Relaxed structures: I4/mcm Ta2Ni(110) on R-3 ZnSnF6(01-12)

4 cells of Ta2Ni(110) on 3 of ZnSnF6(01-12), with [1-1-1] along [2-1-10]; the film is strained by +1.2% and −3.5% in the plane and +1.7% along its normal. The learned potential PET-MAD placed the film on the substrate, for up to three pairs of terminations. DFT then relaxed up to 6 Å on each side of the interface, with the rest of the substrate held and the rest of the film rigid, and the same atoms of each slab alone.

The interface (90 F, 24 Ni, 15 Sn, 48 Ta and 15 Zn atoms), relaxed in r2SCAN+rVV10:
192
Lattice="5 0 0 0 16.4543 0 0 0 46.08" pbc="T T F"
F 3.209 4.758 7.093
F 3.209 10.243 7.093
F 3.209 15.728 7.093
F 1.49 2.898 8.345
F 1.49 8.383 8.345
F 1.49 13.868 8.345
F 0.847 0.159 8.402
F 0.847 5.644 8.402
F 0.847 11.129 8.402
Sn 2.477 4.571 8.837
Sn 2.477 10.056 8.837
Sn 2.477 15.54 8.837
Zn 0.012 1.805 9.038
Zn 0.012 7.29 9.038
Zn 0.012 12.774 9.038
F 3.369 0.788 9.431
F 4.037 3.456 9.419
F 3.369 6.272 9.431
F 4.037 8.941 9.419
F 3.369 11.757 9.431
F 4.037 14.426 9.419
F 1.826 4.374 10.71
F 1.826 9.859 10.71
F 1.826 15.344 10.71
F 0.788 1.616 10.853
F 0.788 7.101 10.853
F 0.788 12.585 10.853
F 3.407 2.421 12.091
F 4.126 5.192 12.086
F 3.407 7.906 12.091
F 4.126 10.677 12.086
F 3.407 13.39 12.091
F 4.126 16.162 12.086
Sn 0 1.39 12.642
Zn 2.5 4.132 12.642
Sn 0 6.875 12.642
Zn 2.5 9.617 12.642
Sn 0 12.359 12.642
Zn 2.5 15.102 12.642
F 1.609 0.372 13.184
F 0.87 3.082 13.189
F 1.609 5.856 13.184
F 0.87 8.567 13.189
F 1.609 11.341 13.184
F 0.87 14.052 13.189
F 4.261 1.165 14.465
F 3.239 3.894 14.502
F 4.261 6.649 14.465
F 3.239 9.379 14.502
F 4.261 12.134 14.465
F 3.239 14.864 14.502
F 1.63 1.977 15.777
F 0.891 4.687 15.783
F 1.63 7.462 15.777
F 0.891 10.172 15.783
F 1.63 12.946 15.777
F 0.891 15.657 15.783
Zn 0 0.927 16.324
Sn 2.5 3.669 16.324
Zn 0 6.411 16.324
Sn 2.5 9.154 16.324
Zn 0 11.896 16.324
Sn 2.5 14.638 16.324
F 4.109 2.651 16.866
F 3.37 5.361 16.871
F 4.109 8.136 16.866
F 3.37 10.846 16.871
F 4.109 13.62 16.866
F 3.37 16.331 16.871
F 1.761 3.444 18.147
F 1.761 8.928 18.147
F 1.761 14.413 18.147
F 0.739 0.689 18.183
F 0.739 6.173 18.183
F 0.739 11.658 18.183
F 3.391 1.481 19.464
F 4.13 4.256 19.459
F 3.391 6.966 19.464
F 4.13 9.741 19.459
F 3.391 12.451 19.464
F 4.13 15.226 19.459
Sn 4.997 0.45 19.989
Zn 2.485 3.188 19.989
Sn 4.991 5.946 19.995
Zn 2.495 8.7 20.021
Sn 4.993 11.437 19.995
Zn 2.51 14.167 20.058
F 0.86 7.626 20.538
F 1.594 10.416 20.549
F 0.88 2.119 20.588
F 1.575 4.911 20.591
F 0.861 13.111 20.558
F 1.589 15.888 20.567
F 4.242 0.224 21.789
F 3.311 3.067 21.757
F 4.332 11.162 21.848
F 4.414 5.727 21.897
F 3.115 8.468 21.9
F 3.259 13.917 21.869
F 1.901 12.042 23.225
F 1.62 6.594 23.377
F 1.7 0.831 23.493
Zn 0.481 5.092 23.479
F 0.805 9.284 23.479
Zn 0.291 11.15 23.597
Sn 3.247 2.333 23.651
F 1.544 3.483 23.71
Zn 4.887 0.331 23.765
Sn 2.628 8.337 23.872
Sn 2.828 13.901 23.885
F 4.876 14.897 23.866
F 3.973 4.243 24.226
F 4.141 12.344 24.473
F 2.742 2.256 25.896
F 0.248 6.137 25.866
F 2.737 6.132 25.937
F 0.146 10.184 25.946
F 4.048 16.356 25.919
F 0.28 2.177 25.99
F 1.524 12.368 25.97
Ta 3.962 1.481 27.518
Ta 1.534 2.715 27.544
Ta 1.458 5.551 27.491
Ta 4.015 6.758 27.483
Ta 3.911 9.623 27.543
Ta 1.555 10.88 27.486
Ta 1.447 13.747 27.542
Ta 4.105 15.091 27.554
Ta 4.007 12.343 28.748
Ta 3.991 4.143 28.82
Ta 1.489 8.207 28.753
Ta 1.508 16.445 28.771
Ni 3.994 8.212 29.641
Ni 1.509 12.323 29.636
Ni 3.996 0.006 29.665
Ni 0.247 2.057 29.699
Ni 1.486 4.127 29.662
Ni 2.739 6.176 29.706
Ni 0.241 10.272 29.659
Ni 2.759 14.389 29.673
Ta 2.747 2.062 30.449
Ta 2.737 10.271 30.427
Ta 0.257 14.389 30.446
Ta 0.248 6.178 30.465
Ta 0.212 11.689 31.848
Ta 0.285 0.635 31.861
Ta 0.203 3.466 31.866
Ta 2.78 4.756 31.868
Ta 2.712 7.587 31.862
Ta 0.288 8.873 31.856
Ta 2.791 12.974 31.857
Ta 2.707 15.803 31.866
Ta 2.748 2.054 33.257
Ta 0.248 6.167 33.257
Ta 2.748 10.281 33.257
Ta 0.248 14.394 33.257
Ni 0.245 2.052 34.066
Ni 1.495 4.108 34.087
Ni 2.745 6.165 34.066
Ni 3.995 8.222 34.087
Ni 0.245 10.279 34.066
Ni 1.495 12.335 34.087
Ni 2.745 14.393 34.066
Ni 3.995 16.449 34.087
Ta 3.998 4.109 34.874
Ta 1.498 8.222 34.874
Ta 3.998 12.336 34.874
Ta 1.498 16.45 34.874
Ta 3.951 1.405 36.252
Ta 1.537 2.696 36.254
Ta 1.451 5.519 36.252
Ta 4.037 6.81 36.254
Ta 3.951 9.633 36.252
Ta 1.537 10.923 36.254
Ta 1.451 13.746 36.252
Ta 4.037 15.037 36.254
Ta 3.995 4.107 37.588
Ta 1.495 8.221 37.588
Ta 3.995 12.335 37.588
Ta 1.495 16.448 37.588
Ni 0.245 2.051 38.514
Ni 1.496 4.109 38.475
Ni 2.745 6.165 38.514
Ni 3.996 8.222 38.475
Ni 0.245 10.279 38.514
Ni 1.496 12.336 38.475
Ni 2.745 14.392 38.514
Ni 3.996 16.449 38.475
Ta 2.746 2.05 38.965
Ta 0.246 6.164 38.965
Ta 2.746 10.277 38.965
Ta 0.246 14.391 38.965

The strained slab of I4/mcm Ta2Ni(110) alone (24 Ni and 48 Ta atoms), relaxed in r2SCAN+rVV10:
72
Lattice="5 0 0 0 16.4543 0 0 0 25.6" pbc="T T F"
Ta 3.928 1.391 7.075
Ta 1.559 2.668 7.074
Ta 1.427 5.505 7.075
Ta 4.059 6.781 7.075
Ta 3.928 9.618 7.075
Ta 1.559 10.895 7.075
Ta 1.427 13.732 7.075
Ta 4.059 15.008 7.075
Ta 3.994 4.086 8.125
Ta 1.494 8.2 8.124
Ta 3.994 12.313 8.125
Ta 1.494 16.427 8.125
Ni 0.243 2.029 9.191
Ni 1.494 4.086 9.157
Ni 2.743 6.143 9.191
Ni 3.993 8.2 9.156
Ni 0.244 10.256 9.191
Ni 1.494 12.313 9.157
Ni 2.744 14.37 9.191
Ni 3.994 16.427 9.157
Ta 2.744 2.029 9.926
Ta 0.243 6.143 9.926
Ta 2.744 10.257 9.926
Ta 0.243 14.37 9.926
Ta 0.283 0.615 11.362
Ta 0.203 3.443 11.361
Ta 2.784 4.729 11.362
Ta 2.703 7.557 11.361
Ta 0.283 8.842 11.362
Ta 0.203 11.67 11.361
Ta 2.784 12.956 11.362
Ta 2.703 15.784 11.361
Ta 2.745 2.03 12.751
Ta 0.245 6.144 12.751
Ta 2.745 10.257 12.751
Ta 0.245 14.371 12.751
Ni 0.242 2.029 13.561
Ni 1.492 4.085 13.582
Ni 2.742 6.142 13.561
Ni 3.992 8.199 13.582
Ni 0.242 10.256 13.561
Ni 1.492 12.312 13.582
Ni 2.742 14.369 13.561
Ni 3.992 16.426 13.582
Ta 3.996 4.085 14.368
Ta 1.496 8.199 14.368
Ta 3.996 12.313 14.368
Ta 1.496 16.426 14.368
Ta 3.948 1.382 15.746
Ta 1.534 2.673 15.748
Ta 1.448 5.496 15.746
Ta 4.034 6.786 15.748
Ta 3.948 9.609 15.746
Ta 1.534 10.9 15.748
Ta 1.448 13.723 15.746
Ta 4.034 15.014 15.748
Ta 3.993 4.084 17.082
Ta 1.493 8.198 17.082
Ta 3.993 12.311 17.082
Ta 1.493 16.425 17.082
Ni 0.242 2.028 18.008
Ni 1.493 4.085 17.97
Ni 2.743 6.142 18.008
Ni 3.993 8.199 17.97
Ni 0.242 10.255 18.008
Ni 1.493 12.312 17.97
Ni 2.743 14.369 18.008
Ni 3.993 16.426 17.97
Ta 2.743 2.027 18.46
Ta 0.243 6.141 18.46
Ta 2.743 10.254 18.46
Ta 0.243 14.368 18.46

The interface (90 F, 24 Ni, 15 Sn, 48 Ta and 15 Zn atoms), relaxed in r2SCAN+rVV10:
192
Lattice="5 0 0 0 16.4543 0 0 0 46.08" pbc="T T F"
F 3.209 4.758 7.129
F 3.209 10.243 7.129
F 3.209 15.728 7.129
F 0.847 0.159 8.438
F 1.49 2.898 8.381
F 0.847 5.644 8.438
F 1.49 8.383 8.381
F 0.847 11.129 8.438
F 1.49 13.868 8.381
Sn 2.477 4.571 8.873
Sn 2.477 10.056 8.873
Sn 2.477 15.54 8.873
Zn 0.012 1.805 9.073
Zn 0.012 7.29 9.073
Zn 0.012 12.774 9.073
F 3.369 0.788 9.467
F 4.037 3.456 9.454
F 3.369 6.272 9.467
F 4.037 8.941 9.454
F 3.369 11.757 9.467
F 4.037 14.426 9.454
F 1.826 4.374 10.746
F 1.826 9.859 10.746
F 1.826 15.344 10.746
F 0.788 1.616 10.888
F 0.788 7.101 10.888
F 0.788 12.585 10.888
F 3.407 2.421 12.127
F 4.126 5.192 12.122
F 3.407 7.906 12.127
F 4.126 10.677 12.122
F 3.407 13.39 12.127
F 4.126 16.162 12.122
Sn 0 1.39 12.678
Zn 2.5 4.132 12.678
Sn 0 6.875 12.678
Zn 2.5 9.617 12.678
Sn 0 12.359 12.678
Zn 2.5 15.102 12.678
F 1.609 0.372 13.219
F 0.87 3.082 13.225
F 1.609 5.856 13.219
F 0.87 8.567 13.225
F 1.609 11.341 13.219
F 0.87 14.052 13.225
F 4.261 1.165 14.5
F 3.239 3.894 14.537
F 4.261 6.649 14.5
F 3.239 9.379 14.537
F 4.261 12.134 14.5
F 3.239 14.864 14.537
F 1.63 1.977 15.813
F 0.891 4.687 15.818
F 1.63 7.462 15.813
F 0.891 10.172 15.818
F 1.63 12.946 15.813
F 0.891 15.657 15.818
Zn 0 0.927 16.36
Sn 2.5 3.669 16.36
Zn 0 6.411 16.36
Sn 2.5 9.154 16.36
Zn 0 11.896 16.36
Sn 2.5 14.638 16.36
F 4.109 2.651 16.901
F 3.37 5.361 16.907
F 4.109 8.136 16.901
F 3.37 10.846 16.907
F 4.109 13.62 16.901
F 3.37 16.331 16.907
F 0.739 0.689 18.219
F 1.761 3.444 18.182
F 0.739 6.173 18.219
F 1.761 8.928 18.182
F 0.739 11.658 18.219
F 1.761 14.413 18.182
F 3.391 1.481 19.5
F 4.13 4.256 19.495
F 3.391 6.966 19.5
F 4.13 9.741 19.495
F 3.391 12.451 19.5
F 4.13 15.226 19.495
Sn 4.991 0.451 20.039
Zn 2.495 3.193 20.028
Sn 4.999 5.949 20.014
Zn 2.506 8.705 20.035
Sn 4.996 11.439 20.042
Zn 2.501 14.161 20.101
F 0.89 2.132 20.603
F 1.583 4.912 20.59
F 0.908 7.595 20.628
F 1.595 10.386 20.572
F 0.834 13.133 20.559
F 1.581 15.908 20.618
F 4.23 5.734 21.832
F 4.236 0.373 21.88
F 3.25 2.985 21.912
F 3.314 8.38 21.892
F 4.298 11.109 21.854
F 3.139 13.996 21.936
F 0.958 3.807 23.112
F 1.703 11.996 23.053
F 1.797 6.461 23.368
F 1.068 9.177 23.399
F 0.37 14.748 23.443
F 1.665 1.032 23.54
Zn 0.069 5.473 23.58
Sn 2.553 2.795 23.743
Sn 2.718 8.19 23.748
Zn 0.154 11.021 23.691
Zn 4.879 0.036 23.755
Sn 2.499 13.713 23.905
F 4.16 1.798 24.336
F 3.538 4.429 24.344
F 4.342 7.126 24.305
F 3.66 9.778 24.368
F 4.106 12.425 24.453
F 1.522 2.986 25.502
F 1.169 11.073 25.53
F 3.83 15.945 25.473
F 2.318 7.801 25.692
Ta 1.005 11.47 27.431
Ta 3.515 15.655 27.411
Ta 1.031 3.252 27.495
Ta 3.377 7.454 27.489
Ni 4.749 1.23 28.14
Ni 3.528 3.293 28.088
Ni 2.215 5.346 28.127
Ni 0.892 7.396 28.102
Ni 4.707 9.46 28.148
Ni 3.5 11.517 28.093
Ni 2.242 13.573 28.083
Ni 1.018 15.64 28.074
Ta 2.252 1.231 29.011
Ta 4.711 5.346 28.98
Ta 2.215 9.464 29.041
Ta 4.741 13.586 28.975
Ta 4.781 2.649 30.334
Ta 2.187 3.932 30.329
Ta 2.265 6.759 30.324
Ta 4.675 8.046 30.331
Ta 4.777 10.883 30.332
Ta 2.192 12.17 30.315
Ta 2.284 14.983 30.312
Ta 4.699 16.267 30.323
Ta 4.729 5.349 31.745
Ta 4.733 13.576 31.742
Ta 2.234 1.231 31.759
Ta 2.229 9.463 31.769
Ni 4.731 1.235 32.539
Ni 2.231 5.348 32.539
Ni 4.731 9.462 32.539
Ni 2.231 13.576 32.539
Ni 3.481 3.292 32.56
Ni 0.981 7.406 32.56
Ni 3.481 11.519 32.56
Ni 0.981 15.633 32.56
Ta 0.985 3.291 33.371
Ta 3.485 7.405 33.371
Ta 0.985 11.518 33.371
Ta 3.485 15.632 33.371
Ta 1.031 0.591 34.724
Ta 3.432 1.879 34.724
Ta 3.531 4.705 34.724
Ta 0.932 5.992 34.724
Ta 1.031 8.818 34.724
Ta 3.432 10.106 34.724
Ta 3.531 12.932 34.724
Ta 0.932 14.22 34.724
Ta 0.981 3.293 36.167
Ta 3.481 7.407 36.167
Ta 0.981 11.52 36.167
Ta 3.481 15.634 36.167
Ni 4.732 1.235 36.909
Ni 3.482 3.292 36.894
Ni 2.232 5.349 36.909
Ni 0.982 7.405 36.894
Ni 4.732 9.462 36.909
Ni 3.482 11.519 36.894
Ni 2.232 13.576 36.909
Ni 0.982 15.633 36.894
Ta 2.235 1.238 37.955
Ta 4.735 5.351 37.955
Ta 2.235 9.465 37.955
Ta 4.735 13.578 37.955
Ta 4.817 2.668 38.979
Ta 2.144 3.919 38.977
Ta 2.317 6.782 38.979
Ta 4.644 8.032 38.977
Ta 4.817 10.895 38.979
Ta 2.144 12.146 38.977
Ta 2.317 15.009 38.979
Ta 4.644 16.259 38.977

The strained slab of I4/mcm Ta2Ni(110) alone (24 Ni and 48 Ta atoms), relaxed in r2SCAN+rVV10:
72
Lattice="5 0 0 0 16.4543 0 0 0 25.6" pbc="T T F"
Ta 0.978 3.291 7.061
Ta 3.478 7.404 7.061
Ta 0.978 11.518 7.061
Ta 3.478 15.631 7.061
Ni 3.478 3.291 7.547
Ni 0.978 7.404 7.547
Ni 3.478 11.518 7.547
Ni 0.978 15.632 7.547
Ni 4.728 1.234 7.592
Ni 2.228 5.348 7.592
Ni 4.728 9.461 7.592
Ni 2.228 13.575 7.592
Ta 2.228 1.234 8.478
Ta 4.728 5.348 8.478
Ta 2.228 9.461 8.478
Ta 4.728 13.575 8.478
Ta 4.771 2.65 9.807
Ta 2.186 3.932 9.807
Ta 2.271 6.763 9.807
Ta 4.686 8.045 9.807
Ta 4.771 10.877 9.807
Ta 2.186 12.159 9.807
Ta 2.271 14.99 9.807
Ta 4.686 16.272 9.807
Ta 2.229 1.233 11.236
Ta 4.729 5.347 11.236
Ta 2.229 9.46 11.236
Ta 4.729 13.574 11.236
Ni 4.728 1.234 12.021
Ni 3.478 3.291 12.042
Ni 2.228 5.348 12.021
Ni 0.978 7.405 12.042
Ni 4.728 9.461 12.021
Ni 3.478 11.518 12.042
Ni 2.228 13.575 12.021
Ni 0.978 15.632 12.042
Ta 0.982 3.29 12.853
Ta 3.482 7.404 12.853
Ta 0.982 11.518 12.853
Ta 3.482 15.631 12.853
Ta 1.028 0.59 14.206
Ta 3.429 1.878 14.206
Ta 3.528 4.704 14.206
Ta 0.929 5.992 14.206
Ta 1.028 8.817 14.206
Ta 3.429 10.105 14.206
Ta 3.528 12.931 14.206
Ta 0.929 14.219 14.206
Ta 0.978 3.292 15.649
Ta 3.478 7.406 15.649
Ta 0.978 11.519 15.649
Ta 3.478 15.633 15.649
Ni 4.729 1.235 16.391
Ni 3.479 3.291 16.376
Ni 2.229 5.348 16.391
Ni 0.979 7.405 16.376
Ni 4.729 9.462 16.391
Ni 3.479 11.518 16.376
Ni 2.229 13.575 16.391
Ni 0.979 15.632 16.376
Ta 2.232 1.237 17.437
Ta 4.732 5.351 17.437
Ta 2.232 9.464 17.437
Ta 4.732 13.578 17.437
Ta 4.814 2.667 18.461
Ta 2.142 3.918 18.459
Ta 2.314 6.781 18.461
Ta 4.642 8.032 18.459
Ta 4.814 10.894 18.461
Ta 2.142 12.145 18.459
Ta 2.314 15.008 18.461
Ta 4.642 16.259 18.459
